Relaxed structures: amorphous SiO2/HfO2 with an oxide layer of 75% Al and 25% In

Each slab has the added oxide between SiO2 below and HfO2 above. Learned potentials melted, quenched and relaxed it. DFT then relaxed only its middle, for up to 12 steps.

A slab (Al6Hf24In2O108Si24), relaxed in r2SCAN:
164
Lattice="10.5 0 0 0 10.5 0 0 0 29" pbc="T T F"
O 8.038 7.598 5.436
O 1.297 8.131 5.521
O 9.515 9.741 5.458
O 1.614 5.299 5.638
O 1.598 0.231 5.685
O 8.597 4.931 5.821
O 2.584 2.646 5.935
O 6.602 9.758 5.914
Si 0.568 9.525 6.019
Si 8.099 9.102 6.065
O 4.185 0.449 6.396
O 0.085 3.268 6.433
Si 1.607 3.85 6.443
Si 8.619 6.443 6.399
Si 1.216 6.733 6.362
Si 2.69 1.112 6.518
O 10.165 6.702 6.801
Si 9.147 3.828 6.897
O 7.977 2.748 7.063
Si 5.559 10.349 7.054
O 0.426 9.484 7.645
O 2.138 6.81 7.697
O 8.351 9.051 7.677
O 6.371 1.012 7.801
O 7.773 6.522 7.772
O 2.039 4.202 7.961
O 2.243 1.185 8.087
O 9.152 0.88 8.263
Si 7.746 1.691 8.258
O 5.19 9.317 8.286
O 9.245 4.48 8.405
Si 9.56 9.828 8.433
Si 2.451 5.575 8.709
O 6.657 4.666 9.032
Si 8.066 5.465 8.953
O 4.051 5.562 8.955
O 4.184 3.043 9.372
Si 3.119 1.731 9.453
Si 5.089 4.433 9.584
O 7.577 2.18 9.797
O 4.13 0.565 9.87
O 9.599 9.331 9.926
Si 4.92 9.651 9.912
O 1.597 5.598 10.06
O 8.56 6.407 10.136
O 1.985 1.891 10.633
O 6.295 9.646 10.737
O 3.907 8.731 10.858
O 9.926 2.388 11.089
Si 8.332 2.12 11.223
O 5.474 4.643 11.157
Si 9.422 9.844 11.423
Si 1.44 5.927 11.614
Si 8.894 6.836 11.639
Si 0.758 1.6 11.666
O 8.327 0.535 11.795
O 10.471 6.633 11.819
O 0.36 10.482 11.772
O 7.598 3.261 12.134
O 2.635 6.911 12.084
O 8.708 8.47 12.058
Si 6.668 4.625 12.27
Si 3.727 8.067 12.339
O 7.767 5.924 12.407
O 1.497 4.752 12.691
In 6.599 9.405 12.758
O 5.239 7.605 12.877
O 0.972 1.989 13.19
O 5.867 4.843 13.625
O 6.117 0.682 13.688
O 3.171 8.841 13.657
In 1.216 5.826 14.412
O 7.373 8.201 14.426
O 10.424 7.372 14.515
Hf 6.059 6.577 14.596
Al 0.499 2.436 14.75
O 0.16 4.153 15.084
Si 6.017 1.051 15.231
O 7.826 5.768 15.291
Al 3.245 8.303 15.327
O 2.872 6.492 15.533
O 6.057 2.659 15.599
Hf 8.921 7.693 15.644
O 9.476 2.056 15.697
O 1.846 2.033 15.83
O 4.653 0.432 15.928
O 4.95 8.128 15.88
O 7.162 0.216 16.085
Hf 8.955 4.321 16.148
O 5.233 5.305 16.073
Al 2.948 0.714 16.278
O 2.316 9.544 16.263
O 9.701 9.459 16.337
Al 8.959 0.58 16.657
Si 5.739 3.841 16.679
O 9.767 6.074 16.77
Al 3.58 5.448 16.898
Hf 5.895 9.356 17.28
O 7.199 4.054 17.433
O 4.386 3.653 17.541
O 7.385 8.019 17.472
O 2.02 4.578 17.573
O 0.384 0.745 17.738
Hf 1.065 2.538 17.806
O 1.823 7.458 17.823
Hf 0.801 9.318 17.819
O 2.917 1.213 17.967
O 9.84 3.797 18.039
O 8.533 0.801 18.271
Hf 0.459 5.975 18.404
O 5.788 0.569 18.589
O 4.043 6.002 18.564
O 9.997 8.025 18.681
O 4.433 8.985 18.687
Hf 3.327 4.095 19.401
Hf 8.101 4.235 19.373
Hf 3.117 7.649 19.356
Hf 8.155 7.608 19.354
Hf 4.006 0.699 19.489
Al 7.39 0.728 19.473
O 9.424 5.808 19.646
O 1.678 2.84 19.676
O 1.902 9.4 19.674
O 6.969 5.897 19.779
O 7.232 2.489 19.919
O 1.869 5.888 19.919
O 7.23 9.394 19.878
O 4.377 2.533 19.974
O 3.006 0.697 21.476
O 8.256 0.697 21.48
O 3.003 4.197 21.478
O 8.255 4.197 21.482
O 3.006 7.697 21.474
O 8.257 7.696 21.48
O 0.477 0.697 21.668
O 5.728 0.697 21.672
O 0.476 4.198 21.672
O 5.726 4.195 21.672
O 0.477 7.697 21.672
O 5.73 7.696 21.671
Hf 1.592 2.448 21.959
Hf 6.843 2.447 21.964
Hf 1.591 5.948 21.959
Hf 6.842 5.945 21.962
Hf 1.593 9.447 21.957
Hf 6.844 9.446 21.962
Hf 4.256 0.695 23.062
Hf 9.508 0.695 23.063
Hf 4.255 4.194 23.062
Hf 9.506 4.196 23.066
Hf 4.256 7.695 23.059
Hf 9.507 7.697 23.064
O 2.96 2.449 23.434
O 8.212 2.449 23.439
O 8.21 5.948 23.438
O 2.959 5.951 23.433
O 2.961 9.45 23.432
O 8.211 9.449 23.437
O 0.154 2.445 23.486
O 5.402 2.446 23.489
O 0.153 5.947 23.487
O 5.401 5.944 23.484
O 0.154 9.447 23.485
O 5.403 9.445 23.485

A slab (Al6Hf24In2O108Si24), relaxed in r2SCAN:
164
Lattice="10.5 0 0 0 10.5 0 0 0 29" pbc="T T F"
O 6.117 7.909 5.515
O 3.55 8.438 5.453
O 0.806 8.001 5.648
O 8.722 7.001 5.686
O 2.307 5.9 5.894
O 5.354 0.035 6.112
Si 2.321 7.546 6.075
Si 4.986 8.916 6.14
O 6.654 5.325 6.155
Si 7.18 6.887 6.245
O 6.625 2.439 6.517
Si 10.06 7.42 6.552
Si 6.469 0.862 7.037
O 7.717 10.283 6.981
O 0.992 3.598 7.088
Si 6.401 3.985 7.098
Si 1.484 5.181 7.143
O 0.138 6.085 7.312
O 9.618 8.591 7.604
O 4.889 4.062 7.668
O 7.299 7.582 7.731
O 2.421 7.739 7.69
O 4.834 8.659 7.746
Si 8.091 9.01 7.968
O 7.447 4.266 8.297
Si 1.266 2.675 8.423
O 2.571 5.163 8.369
O 0.709 1.144 8.536
Si 3.432 8.661 8.54
O 2.777 10.134 8.533
O 2.889 2.609 8.614
O 6.251 1.048 8.662
Si 3.678 4.028 8.734
Si 1.633 0.189 9.515
O 7.883 9.51 9.454
O 0.436 3.507 9.596
Si 6.877 0.186 9.945
Si 7.37 4.525 9.87
O 3.431 8.07 10.041
O 4.249 4.451 10.148
O 1.105 9.462 10.394
O 2.285 1.18 10.622
O 8.108 5.704 10.574
O 5.691 9.95 10.695
O 6.518 3.554 10.759
O 7.828 1.087 10.906
Si 0.355 3.538 11.225
Al 2.464 8.806 11.319
Si 4.998 3.851 11.444
O 10.033 2.219 11.696
O 1.884 3.501 11.743
O 4.301 2.444 11.819
O 10.113 4.836 11.828
O 9.687 7.452 11.806
Si 2.71 2.088 11.85
Si 8.998 1.04 12.038
Si 8.998 6.003 12.018
Si 5.231 9.369 12.16
O 3.662 9.663 12.209
O 9.733 10.116 12.187
O 5.118 4.959 12.524
O 5.58 7.83 12.472
Si 10.211 8.67 12.766
O 1.411 8.473 12.915
O 2.199 1.427 13.215
O 6.126 10.289 13.175
O 8.118 5.897 13.339
Al 4.864 6.485 13.299
O 8.284 1.387 13.479
O 3.192 6.767 13.715
Si 6.798 0.917 14.067
O 5.981 2.273 14.21
O 9.666 8.45 14.226
Si 2.412 8.021 14.34
Si 1.925 2.228 14.602
O 0.551 3.028 14.73
O 3.466 9.151 14.807
O 3.209 3.169 14.886
O 5.567 6.032 14.892
Al 7.439 6.031 14.983
Al 4.753 2.556 15.382
O 7.152 0.264 15.524
O 2.04 0.925 15.645
In 9.176 2.815 15.585
O 1.545 7.673 15.658
O 7.915 4.481 15.838
In 8.832 9.374 15.757
O 7.595 7.53 15.981
Al 3.446 10.336 16.032
O 9.733 0.83 16.073
Al 4.531 5.393 16.217
O 4.727 1.035 16.313
O 5.227 3.788 16.503
Hf 0.819 0.867 17.332
O 3.079 5.554 17.315
O 0.044 9.352 17.404
Hf 6.512 0.539 17.528
O 10.357 2.83 17.478
O 5.536 6.088 17.532
O 2.68 9.69 17.533
O 7.606 2.374 17.603
O 5.39 9.275 17.582
O 0.408 5.99 17.697
Hf 1.358 7.816 17.665
O 7.936 9.525 17.723
O 2.369 2.422 17.845
Hf 6.82 4.292 17.829
O 7.988 5.952 18.033
Hf 6.775 7.712 17.97
Hf 1.354 4.216 18.065
O 5.166 0.911 18.996
O 5.152 4.075 19.136
O 10.429 0.79 19.182
Hf 3.818 2.384 19.248
Hf 9.107 2.445 19.209
Hf 4.139 5.937 19.168
Hf 4.019 9.464 19.154
Hf 9.326 9.525 19.247
Hf 9.501 6.049 19.283
O 2.71 7.671 19.311
O 0.015 7.826 19.38
O 10.445 4.214 19.531
O 5.231 7.654 19.482
O 7.919 0.715 19.659
O 7.854 4.047 19.653
O 2.642 4.319 19.664
O 7.972 7.838 19.673
O 2.787 0.636 19.767
O 3.815 2.466 21.322
O 9.064 2.464 21.32
O 3.816 5.955 21.32
O 9.064 5.961 21.32
O 3.818 9.456 21.316
O 9.07 9.458 21.32
O 1.285 2.459 21.511
O 6.535 2.461 21.514
O 1.286 5.958 21.511
O 6.536 5.958 21.517
O 1.29 9.459 21.518
O 6.541 9.457 21.509
Hf 2.402 0.71 21.801
Hf 7.653 0.711 21.797
Hf 2.405 4.21 21.803
Hf 7.654 4.21 21.803
Hf 2.405 7.708 21.798
Hf 7.657 7.708 21.802
Hf 5.067 2.459 22.907
Hf 10.316 2.459 22.905
Hf 5.067 5.957 22.908
Hf 10.318 5.958 22.906
Hf 5.07 9.456 22.9
Hf 10.317 9.458 22.907
O 0.961 0.71 23.33
O 3.77 0.711 23.272
O 6.212 0.706 23.322
O 9.018 0.713 23.273
O 0.965 4.206 23.328
O 3.771 4.216 23.281
O 6.216 4.205 23.332
O 9.022 4.216 23.278
O 0.967 7.706 23.328
O 3.774 7.709 23.271
O 6.217 7.71 23.329
O 9.024 7.711 23.277

A slab (Al6Hf24In2O108Si24), relaxed in r2SCAN:
164
Lattice="10.5 0 0 0 10.5 0 0 0 29" pbc="T T F"
O 10.174 3.996 5.483
O 0.719 6.55 5.551
O 10.313 9.225 5.643
O 7.575 3.194 5.785
O 9.475 1.37 5.874
O 2.319 4.42 5.861
O 6.128 1.006 5.961
O 4.923 3.544 6.136
Si 0.816 5 6.115
Si 9.132 2.937 6.191
Si 0.765 8.012 6.254
O 2.261 8.677 6.314
O 4.152 6.164 6.404
Si 10.264 0.127 6.528
Si 6.217 2.586 6.462
O 5.412 8.695 6.537
Si 3.755 4.588 6.634
O 3.888 0.28 6.714
O 1.303 0.606 6.744
Si 5.433 10.312 6.855
Si 2.505 10.096 7.117
Si 4.936 7.294 7.28
O 0.504 5.069 7.713
O 6.242 6.45 7.727
O 9.269 3.171 7.795
O 0.287 7.834 7.799
O 9.679 10.195 7.991
O 6.409 2.52 8.087
O 8.171 8.088 8.148
O 3.454 4.271 8.198
O 6.099 10.469 8.338
Si 9.619 8.668 8.549
Si 9.75 4.507 8.581
O 4.032 7.667 8.584
O 8.523 5.543 8.707
Si 7.463 6.754 8.72
O 2.544 9.824 8.709
Si 6.594 1.3 9.148
O 8.157 1.048 9.442
Si 3.278 8.701 9.637
Si 2.939 4.217 9.745
O 10.12 3.906 10.038
O 2.034 2.886 10.108
O 1.932 5.438 10.149
O 9.547 9.186 10.14
O 7.004 6.921 10.219
Si 9.161 0.278 10.442
O 2.098 7.966 10.452
O 10.474 1.215 10.559
O 5.934 1.563 10.562
O 4.256 4.378 10.682
Si 0.527 2.752 10.75
O 4.228 9.326 10.814
Si 1.967 6.589 11.289
O 8.176 0.326 11.821
Si 6.937 6.982 11.822
Si 6.726 1.257 11.948
Si 4.452 5.121 12.135
O 6.28 8.4 12.132
O 3.306 6.321 12.178
O 0.608 6.692 12.17
O 0.43 3.014 12.342
O 5.931 5.798 12.267
Si 4.966 9.307 12.276
O 8.449 6.994 12.442
O 5.626 0.294 12.663
O 7.056 2.59 12.7
Si 9.912 7.318 13.092
O 4.172 4.071 13.299
O 10.281 8.898 13.431
O 4.237 9.082 13.683
Si 0.143 2.578 13.884
O 9.121 1.953 14.133
In 8.807 10.303 14.056
O 1.093 1.399 14.371
Al 7.539 2.772 14.399
O 6.574 4.273 14.611
O 9.95 6.696 14.598
O 7.09 9.562 14.712
O 3.876 1.275 14.777
O 0.21 3.927 14.758
Hf 4.739 3.111 14.926
Hf 5.33 10.31 14.982
O 6.328 1.692 15.124
In 0.903 8.881 15.539
Al 2.281 1.483 15.633
O 2.93 3.285 15.797
Hf 0.239 5.484 15.931
O 9.627 9.875 15.944
O 1.752 7.026 16.105
O 2.322 10.222 16.194
Al 6.83 4.636 16.267
O 8.127 3.441 16.468
O 5.02 9.661 16.94
O 5.332 3.863 16.959
O 6.742 6.157 17.107
O 1.486 1.994 17.301
O 1.413 4.82 17.435
O 9.527 5.643 17.552
Al 2.589 6.808 17.705
Al 3.298 10.221 17.676
O 3.928 1.46 17.82
Hf 2.993 3.389 17.782
O 0.267 8.609 17.833
O 3.711 5.508 17.945
Hf 9.193 9.824 17.873
O 9.543 1.3 17.96
Hf 8.206 2.768 18.312
O 3.275 8.404 18.261
O 7.589 8.594 18.338
O 6.786 1.494 18.56
Hf 5.548 8.738 18.642
Hf 8.024 6.495 18.661
Hf 5.403 4.968 18.78
O 7.382 4.557 19.005
O 2.099 0.015 19.063
Al 5.154 1.53 19.102
Hf 0.751 1.611 19.113
Hf 0.471 5.069 19.198
O 1.686 6.729 19.261
O 1.77 3.373 19.473
O 5.698 6.874 19.476
O 4.644 3.241 19.565
O 9.783 3.333 19.6
Hf 1.308 8.738 19.552
O 4.893 10.311 19.638
O 10.169 10.181 19.727
O 9.684 6.705 19.766
O 3.033 1.579 21.323
O 8.283 1.581 21.328
O 3.024 5.065 21.326
O 8.274 5.065 21.328
O 3.031 8.569 21.325
O 8.283 8.569 21.326
O 0.307 1.571 21.518
O 5.558 1.574 21.52
O 0.301 5.067 21.522
O 5.55 5.073 21.527
O 0.307 8.566 21.514
O 5.553 8.57 21.521
Hf 4.437 3.322 21.813
Hf 9.684 3.318 21.813
Hf 4.437 6.821 21.813
Hf 9.689 6.816 21.81
Hf 4.442 10.324 21.809
Hf 9.694 10.318 21.808
Hf 1.774 1.57 22.905
Hf 7.025 1.573 22.91
Hf 1.769 5.066 22.91
Hf 7.021 5.071 22.913
Hf 1.773 8.566 22.905
Hf 7.023 8.57 22.907
O 0.619 3.317 23.339
O 3.061 3.319 23.284
O 5.87 3.322 23.342
O 8.311 3.322 23.289
O 0.622 6.819 23.338
O 3.061 6.818 23.28
O 5.872 6.825 23.343
O 8.313 6.819 23.279
O 0.626 10.316 23.333
O 3.065 10.322 23.274
O 5.877 10.322 23.336
O 8.316 10.323 23.274

A slab (Al6Hf24In2O108Si24), relaxed in r2SCAN:
164
Lattice="10.5 0 0 0 10.5 0 0 0 29" pbc="T T F"
O 3.506 0.895 5.395
O 6.03 0.002 5.523
O 0.724 1.404 5.546
O 8.492 1.073 5.623
O 3.828 8.836 5.835
Si 4.524 10.298 6.059
Si 2.151 1.126 6.278
Si 9.848 1.529 6.403
O 1.508 7.546 6.396
Si 7.138 0.727 6.468
O 4.62 3.964 6.508
O 7.426 4.479 6.452
O 1.972 4.996 6.605
O 9.909 5.659 6.686
O 9.697 3.078 6.809
Si 2.565 8.672 6.879
O 6.497 2.115 7.039
O 1.912 10.171 7
Si 6.124 3.7 7.111
Si 0.924 6.165 7.07
O 2.488 2.455 7.174
Si 3.104 3.962 7.175
Si 8.919 4.444 7.158
O 4.598 0.019 7.697
O 9.974 0.565 7.716
O 7.571 10.186 7.652
O 3.237 8.404 8.353
Si 8.942 10.105 8.534
O 3.309 4.565 8.64
O 0.801 6.593 8.639
O 6.092 4.233 8.654
O 8.658 4.427 8.776
O 9.435 8.549 8.769
Si 4.135 9.627 8.982
Si 0.113 7.762 9.579
O 3.105 0.048 9.829
Si 7.327 4.245 9.771
O 0.701 4.445 9.835
Si 2.304 4.72 9.94
O 5.364 9.29 9.942
O 8.686 0.15 10.01
O 1.03 8.991 10.03
O 0.837 1.274 10.531
Si 1.703 10.38 10.615
O 7.153 2.913 10.671
Si 9.712 5.174 10.774
O 8.024 5.315 10.794
O 2.804 6.036 10.76
O 10.128 6.756 10.778
O 2.55 3.426 11.061
O 5.31 7.098 11.16
Al 0.759 2.799 11.417
O 4.823 4.58 11.409
Si 5.809 8.634 11.365
O 7.433 8.71 11.429
Si 8.209 10.156 11.479
O 4.845 2.022 11.601
Si 4.197 6.068 11.617
O 6.942 0.582 11.821
Si 6.456 2.083 11.876
O 10.046 4.035 11.855
Si 3.968 3.302 11.974
O 1.857 10.095 12.182
O 9.407 10.415 12.495
O 4.99 9.164 12.677
Al 0.526 0.34 12.972
O 0.848 2.12 13.096
O 3.887 6.232 13.216
O 6.715 2.562 13.414
O 3.638 3.451 13.505
O 6.881 6.478 13.815
Si 4.796 9.645 14.237
O 8.159 8.733 14.258
Al 5.271 6.61 14.354
O 5.969 0.228 14.534
Al 3.384 4.856 14.52
Al 0.896 2.906 14.688
O 9.446 6.42 14.687
Si 8.021 7.198 14.695
O 3.376 10.179 14.727
O 0.486 10.422 14.664
Si 6.566 1.707 14.81
O 1.684 4.514 14.811
O 5.112 8.241 15.102
In 9.038 10.155 15.314
O 9.884 3.464 15.413
O 8.048 1.514 15.541
O 4.651 5.494 15.508
Al 1.952 0.136 15.624
O 1.804 1.911 15.878
O 5.614 2.458 15.856
Hf 0.288 5.664 15.856
O 1.896 6.857 15.976
O 7.522 7.216 16.29
Hf 8.887 2.896 17.125
O 1.54 9.777 17.121
Hf 5.507 7.884 17.191
O 9.533 9.554 17.226
O 7.281 4.21 17.458
O 0.158 4.331 17.532
O 10.304 6.911 17.526
O 3.921 9.129 17.543
Hf 2.231 7.819 17.636
O 6.856 9.388 17.574
Hf 5.582 2.907 17.747
O 3.626 3.675 17.741
In 1.687 2.734 17.852
O 10.198 1.648 17.981
O 4.029 6.681 17.982
Hf 8.526 7.958 18.006
O 7.402 1.793 18.211
O 6.633 6.984 18.594
O 5.021 1.227 18.745
Hf 0.271 10.367 18.735
Hf 6.895 0.088 19.141
O 2.013 1.106 19.053
Hf 3.483 5.137 19.142
O 1.854 6.446 19.12
Hf 7.312 5.24 19.233
Hf 0.064 5.494 19.212
Hf 3.587 10.344 19.158
O 5.439 4.244 19.532
O 8.88 6.595 19.53
O 1.779 4.006 19.644
O 8.954 4.022 19.589
O 1.838 9.097 19.55
O 8.796 9.477 19.566
O 5.346 9.344 19.739
O 0.114 5.197 21.275
O 3.599 5.198 21.275
O 7.104 5.197 21.271
O 0.113 10.449 21.279
O 3.608 10.446 21.283
O 7.111 10.447 21.285
O 0.113 2.671 21.477
O 3.611 2.67 21.476
O 7.115 2.672 21.473
O 0.107 7.922 21.47
O 3.606 7.922 21.476
O 7.108 7.921 21.467
Hf 1.861 3.788 21.763
Hf 5.361 3.787 21.757
Hf 8.864 3.786 21.76
Hf 1.857 9.039 21.764
Hf 5.358 9.039 21.767
Hf 8.859 9.039 21.763
Hf 0.113 1.2 22.867
Hf 3.612 1.202 22.866
Hf 7.114 1.204 22.866
Hf 3.604 6.449 22.86
Hf 0.107 6.453 22.86
Hf 7.106 6.451 22.856
O 1.858 5.159 23.237
O 5.354 5.158 23.226
O 8.857 5.161 23.227
O 1.86 10.408 23.238
O 5.361 10.409 23.24
O 8.866 10.408 23.236
O 1.864 2.351 23.294
O 5.365 2.351 23.286
O 8.862 2.352 23.293
O 1.853 7.601 23.29
O 5.359 7.598 23.288
O 8.854 7.601 23.287

A slab (Al6Hf24In2O108Si24), relaxed in r2SCAN:
164
Lattice="10.5 0 0 0 10.5 0 0 0 28" pbc="T T F"
O 4.682 3.587 5.141
O 3.889 1.062 5.225
O 5.248 6.187 5.219
O 7.399 4.626 5.253
O 4.439 8.883 5.315
O 2.062 2.992 5.578
Si 5.783 4.693 5.636
O 0.279 1.008 5.658
O 9.86 3.636 5.829
Si 3.622 2.554 5.864
O 8.658 9.953 5.914
O 9.553 6.292 5.987
Si 5.192 7.603 6.013
Si 4.602 10.347 6.023
Si 0.587 2.57 6.15
O 6.201 0.14 6.19
Si 8.778 4.847 6.154
O 6.732 8.081 6.29
O 0.325 8.695 6.425
Si 10.162 10.208 6.455
Si 7.301 9.563 6.693
Si 10.303 7.266 7.079
O 5.727 4.439 7.229
O 4.367 7.405 7.384
O 3.867 2.398 7.484
O 4.069 10.345 7.568
O 8.222 4.952 7.7
O 1.017 6.368 7.695
O 0.714 2.523 7.765
O 10.142 0.188 8.009
O 9.318 7.638 8.323
O 7.586 9.566 8.295
Si 6.739 4.906 8.387
Si 4.22 1.172 8.51
Si 10.347 1.604 8.777
O 3.365 5.47 8.838
Si 4.479 6.776 8.857
Si 2.088 6.492 9.027
O 5.794 1.367 9.106
O 8.666 1.93 9.107
O 5.996 6.234 9.051
Si 8.429 8.536 9.322
O 6.737 3.734 9.416
O 3.231 7.705 9.473
O 3.162 1.028 9.677
Si 7.124 2.205 9.703
O 0.561 1.788 10.178
O 9.424 9.395 10.28
O 1.182 6.425 10.399
O 7.709 7.557 10.417
O 1.584 9.639 10.665
Si 2.867 0.126 10.972
O 7.112 2.299 11.344
Si 0.107 9.521 11.339
O 4.182 9.943 11.521
O 7.331 5.015 11.561
Si 7.287 6.625 11.723
Si 0.714 1.648 11.77
O 5.642 6.84 11.828
Si 1.445 6.914 11.929
O 2.262 1.193 12.073
O 10.297 0.364 12.192
O 3.006 7.28 12.181
O 0.309 8.16 12.281
Si 7.107 3.592 12.384
O 0.419 3.025 12.513
Si 4.436 6.913 12.887
O 8.2 7.043 13.001
O 0.956 5.98 13.111
Al 4.887 9.944 13.077
O 8.426 3.491 13.291
O 5.757 3.614 13.35
O 6.351 0.084 13.507
O 4.933 8.222 13.752
Al 9.581 7.714 13.876
Si 0.97 3.109 14.039
O 2.387 3.911 13.985
O 4.182 5.761 13.971
O 3.486 10.085 14.285
O 9.365 9.325 14.357
In 8.029 0.246 14.536
O 0.927 1.588 14.571
Hf 4.328 3.852 14.752
Al 2.373 0.74 14.964
Hf 1.577 5.744 15.026
O 0.161 4.107 15.065
O 3.537 2.03 15.247
In 8.539 3.845 15.236
Al 4.016 8.677 15.181
O 7.37 2.072 15.332
O 10.352 6.905 15.337
O 2.707 7.556 15.467
O 3.049 4.839 16.298
O 5.055 8.342 16.615
O 2.25 0.15 16.656
O 8.049 5.3 16.673
O 8.18 0.119 16.81
O 5.214 3.178 16.756
O 5.235 5.828 16.988
O 5.186 0.596 17.072
O 8.624 7.909 17.087
Hf 6.92 1.783 17.248
O 8.964 2.772 17.226
O 1.367 6.174 17.239
Hf 3.466 6.818 17.22
Al 10.257 7.112 17.235
Hf 3.535 1.898 17.29
O 1.554 2.649 17.334
Hf 6.868 7.015 17.277
Al 10.466 2.183 17.915
O 0.175 8.66 18.101
Hf 1.774 4.431 18.437
O 3.272 8.531 18.437
Hf 8.617 9.565 18.36
Hf 1.714 9.833 18.432
Hf 5.231 4.422 18.477
Hf 8.658 4.47 18.522
Hf 5.113 9.701 18.472
O 6.762 8.523 18.634
O 6.894 3.289 18.698
O 10.416 0.653 18.796
O 3.521 3.326 18.757
O 9.94 6.065 18.755
O 6.909 5.868 18.947
O 6.927 0.525 18.971
O 3.406 0.601 18.962
O 10.48 3.555 19.019
O 3.412 5.802 18.97
O 1.63 4.719 20.586
O 5.129 4.719 20.585
O 8.624 4.721 20.588
O 1.639 9.97 20.582
O 5.141 9.969 20.587
O 8.635 9.971 20.583
O 1.632 1.999 20.776
O 5.133 1.997 20.783
O 8.632 2.001 20.779
O 1.633 7.248 20.78
O 5.135 7.248 20.782
O 8.634 7.249 20.781
Hf 3.382 0.885 21.066
Hf 6.883 0.884 21.069
Hf 10.382 0.886 21.062
Hf 3.383 6.135 21.067
Hf 6.882 6.134 21.07
Hf 10.382 6.135 21.069
Hf 1.63 3.47 22.169
Hf 5.13 3.472 22.171
Hf 8.63 3.471 22.173
Hf 1.636 8.723 22.168
Hf 5.138 8.722 22.172
Hf 8.636 8.722 22.169
O 3.378 4.77 22.543
O 6.873 4.767 22.546
O 10.375 4.766 22.542
O 3.388 10.021 22.543
O 6.889 10.018 22.545
O 10.385 10.018 22.535
O 3.377 2.327 22.592
O 6.881 2.324 22.597
O 10.382 2.324 22.593
O 3.385 7.578 22.592
O 6.887 7.574 22.597
O 10.387 7.576 22.596

A slab (Al6Hf24In2O108Si24), relaxed in r2SCAN:
164
Lattice="10.5 0 0 0 10.5 0 0 0 29" pbc="T T F"
O 6.951 3.549 5.444
O 6.337 0.711 5.513
O 4.456 2.57 5.814
O 8.089 6.135 5.769
O 9.718 8.455 5.826
Si 6.037 2.273 5.955
O 7.079 8.586 5.996
O 1.895 8.942 5.978
O 0.237 0.528 6.121
Si 7.242 4.876 6.416
Si 8.378 7.651 6.361
Si 0.393 9.435 6.42
Si 6.135 9.835 6.435
O 2.039 2.406 6.451
O 3.613 6.975 6.505
O 4.548 9.423 6.485
O 5.799 5.492 6.81
Si 3.227 8.515 6.833
O 9.952 2.892 6.942
Si 0.662 1.818 7.027
Si 3.451 2.865 7.07
O 3.433 4.455 7.352
Si 4.321 5.8 7.376
O 6.229 2.314 7.553
O 8.01 4.345 7.761
O 8.595 7.397 7.949
O 6.647 10.227 7.932
O 0.296 9.447 8.033
Si 8.977 3.139 8.224
O 2.76 8.645 8.407
O 3.767 2.085 8.487
Si 6.831 1.205 8.553
O 0.946 1.65 8.637
O 8.358 1.677 8.655
O 4.397 6.359 8.872
Si 1.286 8.733 9.094
O 0.512 7.299 9.271
O 9.946 3.607 9.445
Si 9.361 7.323 9.38
O 6.257 1.255 10.043
Si 0.46 2.458 9.969
Si 3.321 2.176 10.056
O 9.112 5.991 10.297
O 8.873 8.566 10.322
O 1.93 2.928 10.471
Si 4.479 6.4 10.464
O 1.424 9.4 10.559
O 3.305 0.667 10.651
O 4.486 2.987 10.801
O 3.388 5.343 11.037
O 3.958 7.84 11.045
O 10.086 1.653 11.059
O 5.937 6.287 11.12
Si 5.873 2.294 11.215
O 6.919 3.559 11.33
Si 2.34 10.283 11.585
Si 9.891 5.844 11.723
O 0.846 5.178 11.76
Si 8.943 8.547 11.966
Si 2.375 5.339 12.286
O 9.98 7.331 12.364
O 1.394 0.669 12.515
Si 10.304 0.867 12.472
O 9.471 9.979 12.479
O 5.768 1.52 12.595
O 8.946 4.816 12.61
Si 3.614 7.964 12.629
Si 7.424 4.244 12.684
Al 6.319 6.972 12.678
O 7.552 8.153 12.657
O 3.099 9.46 12.754
O 2.526 6.824 13.013
O 2.732 4.264 13.428
O 6.499 5.338 13.497
O 4.968 7.777 13.556
O 7.683 3.026 13.743
O 9.935 1.718 13.754
Al 6.413 1.803 14.14
Al 9.403 3.184 14.393
O 0.205 4.305 14.904
O 6.413 0.371 15.157
Hf 2.193 4.493 15.335
O 5.489 2.796 15.356
In 5.63 5.055 15.582
In 5.553 8.8 15.592
O 3.623 5.861 15.884
O 8.729 3.363 16.009
O 6.445 6.948 16.002
O 4.124 10.29 16.04
O 8.985 6.118 16.246
Al 5.186 1.243 16.292
O 2.535 3.054 16.461
Al 9.952 4.748 16.484
O 1.122 5.361 17.201
O 1.422 0.759 17.502
O 6.423 4.575 17.534
O 4.265 8.212 17.478
O 6.626 1.321 17.604
Hf 8.02 7.069 17.56
O 1.728 8.342 17.645
O 9.316 8.656 17.59
O 6.787 8.87 17.568
Hf 2.983 10.029 17.744
O 4.079 1.57 17.751
Hf 7.866 3.062 17.781
Hf 3.022 6.651 17.787
O 9.217 1.551 18.157
Al 3.072 3.042 18.174
O 9.483 4.202 18.242
O 3.615 4.733 18.215
Hf 8.241 10.262 18.197
Hf 0.499 1.177 19.131
O 9.71 6.659 19.119
Hf 0.323 8.373 19.113
Hf 0.479 5.085 19.196
Hf 5.54 8.354 19.174
Hf 5.449 1.368 19.328
Hf 5.355 4.831 19.283
O 4.418 10.081 19.294
O 1.577 3.07 19.365
O 4.41 6.678 19.409
O 6.958 6.711 19.416
O 1.761 6.636 19.613
O 9.725 10.065 19.579
O 4.37 3.035 19.683
O 6.986 3.093 19.668
O 1.78 10.077 19.691
O 6.97 10.177 19.735
O 0.606 1.368 21.312
O 5.854 1.368 21.319
O 0.606 4.869 21.313
O 5.855 4.868 21.319
O 0.606 8.367 21.314
O 5.856 8.367 21.318
O 3.133 1.363 21.514
O 8.381 1.363 21.514
O 3.133 4.863 21.512
O 8.382 4.864 21.513
O 3.134 8.363 21.51
O 8.383 8.362 21.514
Hf 2.021 3.113 21.797
Hf 7.269 3.113 21.802
Hf 2.02 6.613 21.796
Hf 7.269 6.613 21.802
Hf 2.021 10.113 21.797
Hf 7.27 10.112 21.803
Hf 4.606 1.362 22.903
Hf 9.858 1.362 22.898
Hf 4.605 4.862 22.903
Hf 9.857 4.863 22.899
Hf 4.605 8.361 22.901
Hf 9.858 8.361 22.9
O 0.653 3.114 23.269
O 3.46 3.114 23.325
O 5.901 3.115 23.277
O 8.713 3.113 23.325
O 0.653 6.616 23.271
O 3.46 6.613 23.324
O 5.901 6.616 23.276
O 8.712 6.612 23.327
O 0.653 10.117 23.27
O 3.461 10.113 23.325
O 5.901 10.115 23.275
O 8.713 10.112 23.326
